Relaxed structures: R32 Ni3S2(01-12) on P42/mnm Bi2MgO6(110)

3 cells of Ni3S2(01-12) on 1 of Bi2MgO6(110), with [2-201] along [1-10]; the film is strained by −0.7% and −1.7% in the plane and +1.3% along its normal. The learned potential PET-MAD placed the film on the substrate, for up to three pairs of terminations. DFT then relaxed up to 6 Å on each side of the interface, with the rest of the substrate held and the rest of the film rigid, and the same atoms of each slab alone.

The interface (28 Bi, 14 Mg, 45 Ni, 84 O and 30 S atoms), relaxed in r2SCAN+rVV10:
201
Lattice="6.825 0 0 0 9.7636 0 0 0 51.2" pbc="T T F"
O 3.411 0 6.777
O 3.395 3.241 6.881
O 3.41 6.523 6.878
O 1.311 4.885 7.948
O 5.57 1.603 8.042
O 5.515 4.88 7.954
O 1.261 1.596 8.066
Bi 3.416 1.639 8.06
Mg 3.411 4.882 8.059
Bi 3.414 8.125 8.06
O 1.259 8.166 8.061
O 5.568 8.167 8.056
Mg 0 0.001 8.334
Bi 0.006 3.227 8.31
Bi 6.824 6.538 8.308
O 3.411 3.244 9.515
O 3.414 6.515 9.513
O 3.42 9.762 9.46
O 6.821 0 10.312
O 6.822 3.287 10.336
O 6.823 6.475 10.335
O 2.086 1.603 11.614
O 4.739 1.604 11.616
Bi 3.412 3.255 11.609
O 2.055 4.881 11.635
O 4.766 4.881 11.636
Bi 3.41 6.508 11.607
O 2.085 8.159 11.616
O 4.739 8.157 11.618
Mg 3.412 9.762 11.577
Bi 0 1.624 11.678
Mg 6.822 4.881 11.676
Bi 0 8.14 11.678
O 0 3.273 12.941
O 0 6.491 12.941
O 0 0 12.98
O 3.413 0 13.692
O 3.413 3.273 13.732
O 3.413 6.491 13.732
Mg 0 0 15.043
O 1.311 1.609 15.043
Bi 3.413 1.628 15.043
O 5.514 1.609 15.043
Bi 0 3.253 15.043
O 1.35 4.882 15.043
Mg 3.413 4.882 15.043
O 5.475 4.882 15.043
Bi 0 6.51 15.043
Bi 3.413 8.135 15.043
O 1.311 8.155 15.043
O 5.514 8.155 15.043
O 3.413 0 16.393
O 3.413 3.273 16.353
O 3.413 6.491 16.353
O 0 0 17.105
O 0 3.273 17.144
O 0 6.491 17.144
Mg 3.413 0 18.455
Bi 0 1.628 18.455
O 2.102 1.609 18.455
O 4.723 1.609 18.455
Bi 3.413 3.253 18.455
Mg 0 4.882 18.455
O 2.062 4.882 18.455
O 4.763 4.882 18.455
Bi 3.413 6.51 18.455
Bi 0 8.135 18.455
O 2.102 8.155 18.455
O 4.723 8.155 18.455
O 0 0 19.805
O 0 3.273 19.766
O 0 6.491 19.766
O 3.413 0 20.517
O 3.413 3.273 20.557
O 3.413 6.491 20.557
Mg 0 0 21.868
O 1.311 1.609 21.868
Bi 3.413 1.628 21.868
O 5.514 1.609 21.868
Bi 0 3.253 21.868
O 1.35 4.882 21.868
Mg 3.413 4.882 21.868
O 5.475 4.882 21.868
Bi 0 6.51 21.868
Bi 3.413 8.135 21.868
O 1.311 8.155 21.868
O 5.514 8.155 21.868
O 3.413 0 23.218
O 3.413 3.273 23.178
O 3.413 6.491 23.178
O 0 0 23.93
O 0 3.273 23.969
O 0 6.491 23.969
Bi 3.476 6.499 25.247
O 2.081 1.587 25.309
Bi 6.803 1.64 25.269
Bi 3.356 3.25 25.264
O 4.765 4.836 25.312
O 2.06 4.918 25.327
Mg 6.819 4.87 25.277
Bi 0.054 8.13 25.256
O 4.773 8.141 25.295
Mg 3.448 9.757 25.284
O 4.699 1.636 25.361
O 2.16 8.136 25.38
O 0.048 6.495 26.566
O 6.821 0.025 26.653
O 6.743 3.151 26.733
O 3.165 3.32 27.369
O 3.736 6.428 27.408
O 3.669 9.754 27.369
Mg 3.503 4.855 28.587
O 1.494 8.13 28.57
Bi 3.598 8.126 28.604
Mg 0.328 9.733 28.611
Bi 3.828 1.743 28.675
Bi 0.158 6.498 28.677
Bi 0.342 3.164 28.866
O 1.795 1.244 29.237
O 5.745 8.418 29.189
O 5.301 4.239 29.407
O 6.121 1.441 29.631
O 1.91 5.609 29.61
O 3.007 3.538 30.206
O 4.34 6.645 30.357
O 3.376 9.217 30.442
Ni 5.942 7.491 30.942
Ni 2.064 0.672 30.999
Ni 4.375 4.457 31.038
Ni 1.695 4.45 31.064
Ni 6.322 1.379 31.536
Ni 3.532 7.689 31.632
S 1.274 2.529 32.208
S 0.118 5.853 32.203
S 4.753 2.684 32.432
S 5.805 9.175 32.362
S 3.494 5.749 32.638
S 2.29 9.13 32.679
Ni 0.572 7.873 33.048
Ni 2.99 1.482 33.131
Ni 5.356 4.729 33.184
Ni 6.474 2.572 33.783
Ni 1.723 5.815 33.843
Ni 4.155 9.13 33.825
Ni 4.135 3.062 34.578
Ni 6.328 6.309 34.662
Ni 1.797 9.547 34.687
S 0.111 1.04 35.34
S 3.543 1.047 35.291
S 2.393 4.271 35.324
S 5.827 4.268 35.319
S 1.216 7.495 35.299
S 4.642 7.551 35.338
Ni 0.692 3.071 36.022
Ni 2.927 6.329 36.022
Ni 5.228 9.589 36.022
Ni 1.848 1.02 36.76
Ni 4.123 4.275 36.76
Ni 6.398 7.53 36.76
Ni 6.346 1.443 37.501
Ni 1.796 4.697 37.501
Ni 4.071 7.952 37.501
S 1.258 2.668 38.186
S 4.679 2.694 38.226
S 0.13 5.949 38.226
S 3.533 5.923 38.186
S 2.405 9.204 38.226
S 5.808 9.177 38.186
Ni 2.975 1.483 38.917
Ni 5.25 4.738 38.917
Ni 0.701 7.992 38.917
Ni 6.428 2.68 39.662
Ni 1.878 5.935 39.662
Ni 4.153 9.19 39.662
Ni 4.086 3.101 40.381
Ni 6.361 6.356 40.381
Ni 1.811 9.61 40.381
S 0.153 1.114 41.125
S 3.541 1.069 41.062
S 5.816 4.324 41.062
S 2.428 4.369 41.125
S 1.266 7.578 41.062
S 4.703 7.623 41.125
Ni 0.725 3.175 41.845
Ni 3 6.429 41.845
Ni 5.275 9.684 41.845
Ni 1.853 1.057 42.528
Ni 4.128 4.312 42.528
Ni 6.403 7.566 42.528
Ni 6.386 1.588 43.369
Ni 1.836 4.843 43.369
Ni 4.111 8.098 43.369
S 1.355 2.74 43.922
S 3.63 5.995 43.922
S 5.905 9.249 43.922
S 4.861 2.935 44.168
S 0.312 6.19 44.168
S 2.587 9.444 44.168
Ni 3.168 1.736 44.436
Ni 5.443 4.991 44.436
Ni 0.893 8.245 44.436

The strained slab of R32 Ni3S2(01-12) alone (45 Ni and 30 S atoms), relaxed in r2SCAN+rVV10:
75
Lattice="6.825 0 0 0 9.7636 0 0 0 26.88" pbc="T T F"
S 1.274 2.976 6.602
Ni 2.24 1.178 6.903
Ni 1.644 4.998 7.213
Ni 3.291 3.381 7.546
Ni 6.811 1.443 7.613
Ni 2.818 7.385 7.758
S 5.804 9.172 8
S 3.519 5.501 8.113
S 5.055 2.456 8.225
S 0.099 5.897 8.194
Ni 5.184 7.086 8.208
S 2.314 9.327 8.182
Ni 0.64 7.986 8.758
Ni 5.294 4.579 8.857
Ni 3.349 1.358 8.976
Ni 4.194 8.964 9.539
Ni 1.88 5.893 9.634
Ni 6.474 2.621 9.784
Ni 1.864 9.576 10.335
Ni 6.385 6.312 10.39
Ni 4.124 3.048 10.469
S 0.18 1.036 11.129
S 3.586 0.998 11.101
S 2.422 4.289 11.113
S 5.858 4.293 11.112
S 1.287 7.545 11.077
S 4.689 7.523 11.125
Ni 2.982 6.33 11.815
Ni 5.278 9.569 11.791
Ni 0.742 3.095 11.854
Ni 1.902 1.016 12.548
Ni 4.177 4.27 12.548
Ni 6.452 7.525 12.548
Ni 6.399 1.438 13.289
Ni 1.849 4.692 13.289
Ni 4.124 7.947 13.289
S 1.311 2.663 13.974
S 4.733 2.689 14.014
S 0.183 5.944 14.014
S 3.586 5.918 13.974
S 2.458 9.199 14.014
S 5.861 9.172 13.974
Ni 3.029 1.478 14.705
Ni 5.304 4.733 14.705
Ni 0.754 7.987 14.705
Ni 6.482 2.676 15.45
Ni 1.932 5.93 15.45
Ni 4.207 9.185 15.45
Ni 4.139 3.096 16.169
Ni 6.414 6.351 16.169
Ni 1.864 9.605 16.169
S 3.595 1.064 16.85
S 5.87 4.319 16.85
S 1.32 7.573 16.85
S 0.207 1.109 16.913
S 2.482 4.364 16.913
S 4.757 7.618 16.913
Ni 0.778 3.17 17.633
Ni 3.053 6.425 17.633
Ni 5.328 9.679 17.633
Ni 1.907 1.052 18.316
Ni 4.182 4.307 18.316
Ni 6.457 7.561 18.316
Ni 6.44 1.583 19.157
Ni 1.89 4.838 19.157
Ni 4.165 8.093 19.157
S 1.409 2.735 19.709
S 3.684 5.99 19.709
S 5.959 9.244 19.709
S 4.915 2.93 19.956
S 0.365 6.185 19.956
S 2.64 9.439 19.956
Ni 3.221 1.732 20.224
Ni 5.496 4.986 20.224
Ni 0.946 8.241 20.224

The interface (28 Bi, 14 Mg, 45 Ni, 84 O and 30 S atoms), relaxed in r2SCAN+rVV10:
201
Lattice="6.825 0 0 0 9.7636 0 0 0 51.84" pbc="T T F"
O 3.411 0 6.764
O 3.395 3.241 6.869
O 3.41 6.523 6.865
O 1.311 4.885 7.935
O 5.515 4.88 7.941
Bi 3.416 1.639 8.047
O 5.57 1.603 8.029
Mg 3.411 4.882 8.046
Bi 3.414 8.125 8.047
O 1.259 8.166 8.048
O 5.568 8.167 8.043
O 1.261 1.596 8.053
Mg 0 0.001 8.321
Bi 0.006 3.227 8.297
Bi 6.824 6.538 8.295
O 3.42 9.762 9.447
O 3.411 3.244 9.502
O 3.414 6.515 9.5
O 6.821 0 10.3
O 6.822 3.287 10.323
O 6.823 6.475 10.322
O 2.086 1.603 11.601
O 4.739 1.604 11.603
Bi 3.412 3.255 11.596
O 2.055 4.881 11.622
O 4.766 4.881 11.623
Bi 3.41 6.508 11.594
O 2.085 8.159 11.603
O 4.739 8.157 11.605
Mg 3.412 9.762 11.564
Bi 0 1.624 11.665
Mg 6.822 4.881 11.663
Bi 0 8.14 11.665
O 0 3.273 12.928
O 0 6.491 12.928
O 0 0 12.967
O 3.413 0 13.68
O 3.413 3.273 13.719
O 3.413 6.491 13.719
Mg 0 0 15.03
O 1.311 1.609 15.03
Bi 3.413 1.628 15.03
O 5.514 1.609 15.03
Bi 0 3.253 15.03
O 1.35 4.882 15.03
Mg 3.413 4.882 15.03
O 5.475 4.882 15.03
Bi 0 6.51 15.03
Bi 3.413 8.135 15.03
O 1.311 8.155 15.03
O 5.514 8.155 15.03
O 3.413 3.273 16.34
O 3.413 6.491 16.34
O 3.413 0 16.38
O 0 0 17.092
O 0 3.273 17.131
O 0 6.491 17.131
Mg 3.413 0 18.442
Bi 0 1.628 18.442
O 2.102 1.609 18.442
O 4.723 1.609 18.442
Bi 3.413 3.253 18.442
Mg 0 4.882 18.442
O 2.062 4.882 18.442
O 4.763 4.882 18.442
Bi 3.413 6.51 18.442
Bi 0 8.135 18.442
O 2.102 8.155 18.442
O 4.723 8.155 18.442
O 0 0 19.792
O 0 3.273 19.753
O 0 6.491 19.753
O 3.413 0 20.505
O 3.413 3.273 20.544
O 3.413 6.491 20.544
Mg 0 0 21.855
O 1.311 1.609 21.855
Bi 3.413 1.628 21.855
O 5.514 1.609 21.855
Bi 0 3.253 21.855
O 1.35 4.882 21.855
Mg 3.413 4.882 21.855
O 5.475 4.882 21.855
Bi 0 6.51 21.855
Bi 3.413 8.135 21.855
O 1.311 8.155 21.855
O 5.514 8.155 21.855
O 3.413 0 23.205
O 3.413 3.273 23.165
O 3.413 6.491 23.165
O 0 0 23.917
O 0 3.273 23.956
O 0 6.491 23.956
Bi 0.006 1.623 25.188
Mg 3.422 0.022 25.259
O 2.101 1.623 25.271
O 4.737 1.634 25.291
Bi 3.411 3.261 25.256
Mg 0 4.908 25.288
O 2.063 4.893 25.292
O 4.765 4.885 25.287
Bi 3.419 6.511 25.257
Bi 0.007 8.113 25.304
O 2.107 8.16 25.324
O 4.731 8.158 25.316
O 0.025 3.257 26.539
O 0.004 0.051 26.58
O 6.819 6.525 26.728
O 3.445 0.093 27.354
O 3.394 3.278 27.372
O 3.427 6.486 27.361
Mg 0.027 0.048 28.535
Bi 0.039 3.268 28.562
Bi 3.419 8.164 28.611
Bi 3.455 1.688 28.723
Mg 3.421 4.891 28.691
O 1.348 8.283 28.738
O 5.481 4.788 28.771
O 5.488 8.337 28.788
O 1.319 1.629 28.878
O 5.581 1.626 28.927
O 1.371 4.809 28.918
Bi 6.803 6.587 28.879
O 3.5 6.56 29.972
O 3.356 0.016 30.107
O 3.454 3.294 30.053
Ni 4.277 3.561 31.631
Ni 2.433 0.309 31.672
Ni 6.708 6.738 31.696
Ni 3.255 6.982 31.726
S 1.506 8.101 32.138
S 6.153 4.668 32.189
S 0.681 1.526 32.349
S 5.101 8.074 32.378
S 4.035 1.568 32.468
S 2.805 4.945 32.473
Ni 5.707 0.324 32.998
Ni 1.089 3.6 32.987
Ni 2.344 1.528 33.802
Ni 4.592 4.786 33.75
Ni 0.045 8.022 33.772
Ni 0.018 1.931 34.487
Ni 2.3 5.205 34.539
Ni 4.529 8.401 34.467
S 1.735 3.163 35.205
S 5.164 3.167 35.249
S 0.619 6.428 35.235
S 4.044 6.387 35.232
S 2.876 9.652 35.242
S 6.281 9.663 35.185
Ni 3.446 1.951 35.936
Ni 5.733 5.204 35.932
Ni 1.166 8.463 35.927
Ni 4.621 9.645 36.649
Ni 0.065 3.135 36.663
Ni 2.35 6.406 36.673
Ni 2.29 0.308 37.399
Ni 4.565 3.563 37.399
Ni 0.015 6.817 37.399
S 4.027 1.534 38.084
S 0.624 1.56 38.124
S 2.899 4.814 38.124
S 6.302 4.788 38.084
S 1.752 8.043 38.084
S 5.174 8.069 38.124
Ni 5.745 0.349 38.815
Ni 1.195 3.603 38.815
Ni 3.47 6.858 38.815
Ni 2.364 1.545 39.553
Ni 4.639 4.799 39.553
Ni 0.089 8.054 39.553
Ni 0.033 1.964 40.281
Ni 2.308 5.218 40.281
Ni 4.583 8.473 40.281
S 1.76 3.19 40.974
S 5.201 3.232 41.014
S 4.035 6.445 40.974
S 0.651 6.487 41.014
S 2.926 9.741 41.014
S 6.31 9.699 40.974
Ni 3.497 2.033 41.713
Ni 5.771 5.288 41.713
Ni 1.222 8.542 41.713
Ni 0.089 3.168 42.433
Ni 2.364 6.423 42.433
Ni 4.639 9.677 42.433
Ni 2.329 0.431 43.18
Ni 4.604 3.686 43.18
Ni 0.054 6.94 43.18
S 4.147 1.638 43.806
S 6.422 4.893 43.806
S 1.872 8.147 43.806
S 0.711 1.726 44.136
S 2.986 4.98 44.136
S 5.261 8.235 44.136
Ni 5.819 0.551 44.446
Ni 1.269 3.806 44.446
Ni 3.544 7.06 44.446
Ni 2.568 1.948 45.082
Ni 4.843 5.202 45.082
Ni 0.293 8.457 45.082

The strained slab of R32 Ni3S2(01-12) alone (45 Ni and 30 S atoms), relaxed in r2SCAN+rVV10:
75
Lattice="6.825 0 0 0 9.7636 0 0 0 26.88" pbc="T T F"
S 3.793 0.883 6.985
S 6.068 4.138 6.985
S 1.518 7.392 6.985
S 0.681 1.321 7.309
S 2.956 4.576 7.309
S 5.231 7.831 7.309
Ni 4.301 2.885 7.361
Ni 6.575 6.139 7.361
Ni 2.026 9.394 7.361
Ni 5.676 0.227 7.858
Ni 1.127 3.481 7.858
Ni 3.401 6.736 7.858
Ni 2.439 1.546 8.717
Ni 4.714 4.8 8.716
Ni 0.164 8.055 8.716
Ni 0.013 1.913 9.376
Ni 2.288 5.167 9.377
Ni 4.563 8.422 9.376
S 1.752 3.155 10.116
S 4.027 6.409 10.116
S 6.302 9.664 10.116
S 5.18 3.191 10.189
S 0.63 6.446 10.189
S 2.905 9.7 10.189
Ni 3.477 1.986 10.881
Ni 5.752 5.24 10.881
Ni 1.202 8.495 10.881
Ni 0.096 3.14 11.578
Ni 2.371 6.394 11.578
Ni 4.646 9.649 11.578
Ni 2.324 0.321 12.336
Ni 4.599 3.576 12.336
Ni 0.049 6.83 12.336
S 4.061 1.546 13.021
S 6.336 4.801 13.021
S 1.786 8.056 13.021
S 0.658 1.573 13.061
S 2.933 4.827 13.061
S 5.208 8.082 13.061
Ni 5.779 0.361 13.752
Ni 1.229 3.616 13.752
Ni 3.504 6.87 13.752
Ni 2.398 1.558 14.49
Ni 4.674 4.812 14.49
Ni 0.124 8.067 14.49
Ni 0.068 1.976 15.218
Ni 2.342 5.231 15.218
Ni 4.617 8.485 15.218
S 1.794 3.203 15.911
S 4.069 6.457 15.911
S 6.344 9.712 15.911
S 5.235 3.245 15.951
S 0.685 6.5 15.951
S 2.96 9.754 15.951
Ni 3.531 2.046 16.65
Ni 5.806 5.301 16.65
Ni 1.256 8.555 16.65
Ni 0.123 3.181 17.37
Ni 2.398 6.435 17.37
Ni 4.673 9.69 17.37
Ni 2.364 0.444 18.117
Ni 4.638 3.699 18.117
Ni 0.088 6.953 18.117
S 4.181 1.651 18.742
S 6.456 4.906 18.742
S 1.906 8.16 18.742
S 0.746 1.739 19.073
S 3.021 4.993 19.073
S 5.295 8.248 19.073
Ni 5.853 0.564 19.383
Ni 1.303 3.818 19.383
Ni 3.578 7.073 19.383
Ni 2.603 1.961 20.018
Ni 4.878 5.215 20.018
Ni 0.328 8.47 20.018

The interface (28 Bi, 14 Mg, 45 Ni, 84 O and 30 S atoms), relaxed in r2SCAN+rVV10:
201
Lattice="6.825 0 0 0 9.7636 0 0 0 53.76" pbc="T T F"
O 3.411 0 7.389
O 3.395 3.241 7.494
O 3.41 6.523 7.49
O 1.311 4.885 8.56
O 5.515 4.88 8.567
O 1.261 1.596 8.678
Bi 3.416 1.639 8.673
O 5.57 1.603 8.654
Mg 3.411 4.882 8.671
Bi 3.414 8.125 8.672
O 1.259 8.166 8.674
O 5.568 8.167 8.668
Mg 0 0.001 8.947
Bi 0.006 3.227 8.923
Bi 6.824 6.538 8.92
O 3.411 3.244 10.127
O 3.414 6.515 10.126
O 3.42 9.762 10.072
O 6.821 0 10.925
O 6.822 3.287 10.949
O 6.823 6.475 10.948
O 2.086 1.603 12.227
O 4.739 1.604 12.228
Bi 3.412 3.255 12.221
O 2.055 4.881 12.247
O 4.766 4.881 12.249
Bi 3.41 6.508 12.22
O 2.085 8.159 12.229
O 4.739 8.157 12.231
Mg 3.412 9.762 12.189
Bi 0 1.624 12.291
Mg 6.822 4.881 12.289
Bi 0 8.14 12.29
O 0 0 13.593
O 0 3.273 13.553
O 0 6.491 13.553
O 3.413 0 14.305
O 3.413 3.273 14.345
O 3.413 6.491 14.345
Mg 0 0 15.655
O 1.311 1.609 15.655
Bi 3.413 1.628 15.655
O 5.514 1.609 15.655
Bi 0 3.253 15.655
O 1.35 4.882 15.655
Mg 3.413 4.882 15.655
O 5.475 4.882 15.655
Bi 0 6.51 15.655
Bi 3.413 8.135 15.655
O 1.311 8.155 15.655
O 5.514 8.155 15.655
O 3.413 0 17.005
O 3.413 3.273 16.966
O 3.413 6.491 16.966
O 0 0 17.718
O 0 3.273 17.757
O 0 6.491 17.757
Mg 3.413 0 19.068
Bi 0 1.628 19.068
O 2.102 1.609 19.068
O 4.723 1.609 19.068
Bi 3.413 3.253 19.068
Mg 0 4.882 19.068
O 2.062 4.882 19.068
O 4.763 4.882 19.068
Bi 3.413 6.51 19.068
Bi 0 8.135 19.068
O 2.102 8.155 19.068
O 4.723 8.155 19.068
O 0 0 20.418
O 0 3.273 20.378
O 0 6.491 20.378
O 3.413 0 21.13
O 3.413 3.273 21.17
O 3.413 6.491 21.17
Mg 0 0 22.48
O 1.311 1.609 22.48
Bi 3.413 1.628 22.48
O 5.514 1.609 22.48
Bi 0 3.253 22.48
O 1.35 4.882 22.48
Mg 3.413 4.882 22.48
O 5.475 4.882 22.48
Bi 0 6.51 22.48
Bi 3.413 8.135 22.48
O 1.311 8.155 22.48
O 5.514 8.155 22.48
O 3.413 0 23.83
O 3.413 3.273 23.791
O 3.413 6.491 23.791
O 0 0 24.543
O 0 3.273 24.582
O 0 6.491 24.582
Bi 6.821 8.142 25.821
Bi 0.002 1.648 25.915
O 2.098 1.603 25.922
O 4.729 1.606 25.939
Bi 3.411 3.237 25.896
Mg 0.003 4.852 25.895
O 2.065 4.86 25.941
Bi 3.415 6.494 25.873
O 2.092 8.132 25.94
O 4.727 8.136 25.911
Mg 3.412 9.748 25.874
O 4.762 4.855 25.95
O 6.816 6.493 27.158
O 6.82 9.722 27.221
O 0.022 3.248 27.314
O 3.41 9.752 27.944
O 3.425 6.486 27.983
O 3.391 3.227 28.057
Mg 3.403 4.895 29.187
Bi 6.758 6.517 29.179
Mg 6.777 9.72 29.198
Bi 3.42 1.546 29.326
Bi 3.313 8.154 29.277
O 5.465 1.502 29.407
O 1.383 1.381 29.451
Bi 0.043 3.206 29.452
O 1.393 5.138 29.546
O 5.483 8.121 29.506
O 5.407 5.017 29.568
O 1.182 8.137 29.594
O 3.188 3.392 30.687
O 3.56 0.005 30.968
O 3.378 6.444 31.042
S 6.67 0.529 32.044
S 2.329 3.576 32.044
S 4.413 7.06 32.169
Ni 4.734 9.159 32.334
Ni 0.603 2.499 32.608
Ni 2.699 5.621 32.65
Ni 1.405 0.422 33.52
Ni 5.98 7.035 33.514
Ni 3.66 3.665 33.635
Ni 5.857 1.021 34.033
Ni 3.508 7.509 34.062
Ni 1.33 4.229 34.209
S 5.315 8.754 34.733
S 0.796 2.205 34.813
S 4.218 2.138 34.922
S 6.48 5.446 34.868
S 3.043 5.475 34.871
S 1.895 8.69 34.904
Ni 2.493 0.998 35.596
Ni 4.776 4.279 35.612
Ni 0.188 7.537 35.608
Ni 5.961 2.178 36.279
Ni 1.373 5.469 36.325
Ni 3.676 8.685 36.274
Ni 3.632 2.609 37.053
Ni 5.89 5.876 37.054
Ni 1.349 9.127 37.053
S 3.082 0.576 37.74
S 5.356 3.839 37.747
S 0.799 7.1 37.748
S 6.493 0.606 37.765
S 1.943 3.86 37.765
S 4.218 7.114 37.765
Ni 0.239 2.649 38.457
Ni 2.514 5.903 38.457
Ni 4.789 9.158 38.457
Ni 1.409 0.59 39.194
Ni 3.684 3.845 39.194
Ni 5.959 7.099 39.194
Ni 5.907 1.013 39.935
Ni 1.357 4.267 39.935
Ni 3.632 7.522 39.935
S 0.819 2.238 40.62
S 3.094 5.492 40.62
S 5.369 8.747 40.62
S 4.24 2.264 40.66
S 6.515 5.519 40.66
S 1.965 8.773 40.66
Ni 2.538 1.056 41.353
Ni 4.813 4.311 41.353
Ni 0.263 7.565 41.353
Ni 5.97 2.228 42.102
Ni 1.42 5.482 42.102
Ni 3.695 8.737 42.102
Ni 3.638 2.691 42.822
Ni 5.913 5.945 42.822
Ni 1.363 9.2 42.822
S 3.13 0.658 43.489
S 5.405 3.913 43.489
S 0.855 7.167 43.489
S 6.49 0.638 43.569
S 1.94 3.892 43.569
S 4.215 7.147 43.569
Ni 0.178 2.705 44.289
Ni 2.453 5.96 44.289
Ni 4.728 9.214 44.289
Ni 1.548 0.75 44.854
Ni 3.823 4.005 44.854
Ni 6.098 7.26 44.854
Ni 6.13 0.797 45.719
Ni 1.58 4.052 45.719
Ni 3.855 7.306 45.719
S 0.857 2.137 46.384
S 3.132 5.392 46.384
S 5.407 8.646 46.384

The strained slab of R32 Ni3S2(01-12) alone (45 Ni and 30 S atoms), relaxed in r2SCAN+rVV10:
75
Lattice="6.825 0 0 0 9.7636 0 0 0 28" pbc="T T F"
S 6.632 0.577 6.846
S 2.082 3.832 6.846
S 4.357 7.086 6.846
Ni 0.504 2.515 7.488
Ni 2.78 5.769 7.488
Ni 5.054 9.024 7.488
Ni 1.359 0.436 8.346
Ni 3.635 3.691 8.346
Ni 5.91 6.945 8.346
Ni 5.882 1.03 8.934
Ni 1.332 4.285 8.934
Ni 3.607 7.539 8.934
S 0.784 2.248 9.657
S 4.198 2.185 9.692
S 6.473 5.439 9.692
S 3.059 5.503 9.657
S 1.923 8.694 9.692
S 5.334 8.757 9.657
Ni 2.48 1.02 10.394
Ni 4.755 4.274 10.394
Ni 0.205 7.529 10.394
Ni 5.943 2.204 11.105
Ni 1.393 5.459 11.105
Ni 3.668 8.713 11.105
Ni 3.617 2.621 11.849
Ni 5.892 5.876 11.849
Ni 1.342 9.13 11.849
S 3.075 0.592 12.547
S 5.35 3.847 12.547
S 0.8 7.101 12.547
S 6.491 0.613 12.571
S 1.941 3.868 12.571
S 4.216 7.122 12.571
Ni 0.237 2.656 13.262
Ni 2.512 5.911 13.262
Ni 4.787 9.165 13.262
Ni 1.407 0.598 14
Ni 3.682 3.853 14
Ni 5.957 7.107 14
Ni 5.904 1.02 14.741
Ni 1.354 4.275 14.741
Ni 3.629 7.529 14.741
S 0.816 2.246 15.426
S 3.091 5.5 15.426
S 5.366 8.755 15.426
S 4.238 2.272 15.466
S 6.513 5.527 15.466
S 1.963 8.781 15.466
Ni 2.536 1.064 16.159
Ni 4.811 4.318 16.159
Ni 0.261 7.573 16.159
Ni 5.968 2.235 16.907
Ni 1.418 5.49 16.907
Ni 3.693 8.744 16.907
Ni 3.636 2.699 17.627
Ni 5.911 5.953 17.627
Ni 1.361 9.208 17.627
S 3.128 0.666 18.295
S 5.403 3.921 18.295
S 0.853 7.175 18.295
S 6.488 0.645 18.374
S 1.938 3.9 18.374
S 4.213 7.154 18.374
Ni 0.175 2.713 19.095
Ni 2.45 5.968 19.095
Ni 4.725 9.222 19.095
Ni 1.546 0.758 19.66
Ni 3.821 4.013 19.66
Ni 6.096 7.267 19.66
Ni 6.128 0.805 20.525
Ni 1.578 4.06 20.525
Ni 3.853 7.314 20.525
S 0.855 2.145 21.19
S 3.13 5.399 21.19
S 5.405 8.654 21.19
